Relaxed point defects in BaLaMgAsO6 (F-43m)

Each is one defect in a periodic cell, named by the atoms that it adds and removes. Nearby atoms may have rearranged, and its site needn't be the most stable one. Unless it was free, the lattice is the bulk crystal's, which may come from another functional.

One O vacancy (As8Ba8La8Mg8O47), relaxed in r2SCAN:
79
Lattice="-7.8258 7.8258 0 7.8258 0 7.8258 0 7.8258 -7.8258" pbc="T T T"
O -3.954 11.783 -5.991
O -0.066 7.859 -5.863
La -1.838 9.712 -5.94
La -5.842 13.612 -5.787
O -3.954 13.817 -3.957
O 0.02 5.748 -3.904
Mg 0 7.823 -3.871
O -3.954 9.66 -3.869
O -0.011 9.898 -3.902
As -7.818 11.739 -3.913
O -5.956 11.739 -3.913
Mg -3.86 11.739 -3.913
O -1.852 11.739 -3.913
As -0.026 11.739 -3.913
O -2.097 7.773 -3.777
O 2.066 7.869 -3.838
O 0.02 3.922 -2.077
O 3.998 7.809 -2.081
O -0.011 11.728 -2.072
La -1.947 5.837 -1.989
O -4.058 7.852 -2.021
Ba -1.97 9.783 -1.957
La 1.941 9.795 -1.969
La -5.842 9.865 -2.039
Ba 1.997 5.887 -1.939
La -1.838 13.765 -1.886
O 0.021 7.829 -1.833
O -3.954 11.695 -1.835
O -2.097 4.049 -0.053
O -0.066 1.963 0.033
As 3.898 3.898 0.01
Mg 0 3.955 -0.002
O 2.066 3.988 0.043
O 3.998 5.745 -0.017
O -4.058 5.805 0.026
O 0.021 5.993 0.003
As -7.724 7.826 0
Mg -3.787 7.826 0
O -1.826 7.826 0
As 0.025 7.826 0
O 1.883 7.826 0
Mg 3.952 7.826 0
O 6.06 7.826 0
O 0.021 9.659 -0.003
O -4.058 9.846 -0.026
O 3.998 9.906 0.017
Mg 0 11.697 0.002
O 2.066 11.664 -0.043
O -0.066 13.689 -0.033
O -2.097 11.603 0.053
O 0.021 7.823 1.833
O 3.905 3.893 1.854
Ba 1.997 9.765 1.939
Ba 1.918 1.962 1.962
Ba -1.97 5.869 1.957
La 1.941 5.857 1.969
Ba 5.894 5.871 1.955
O -4.058 7.8 2.021
La -1.947 9.815 1.989
O -0.011 3.924 2.072
O 3.998 7.843 2.081
O 0.02 11.729 2.077
O 2.066 7.783 3.838
O -2.097 7.879 3.777
As 3.898 0.01 3.898
O 3.905 1.854 3.893
O 1.832 3.913 3.913
Mg 3.898 3.913 3.913
O 5.987 3.913 3.913
O -0.011 5.754 3.902
O 3.905 5.972 3.933
Mg 0 7.828 3.871
As 3.898 7.815 3.928
O 0.02 9.903 3.904
Ba 5.894 1.955 5.871
Ba 1.918 5.864 5.864
O -0.066 7.793 5.863
O 3.905 3.933 5.972
As 3.898 3.928 7.815
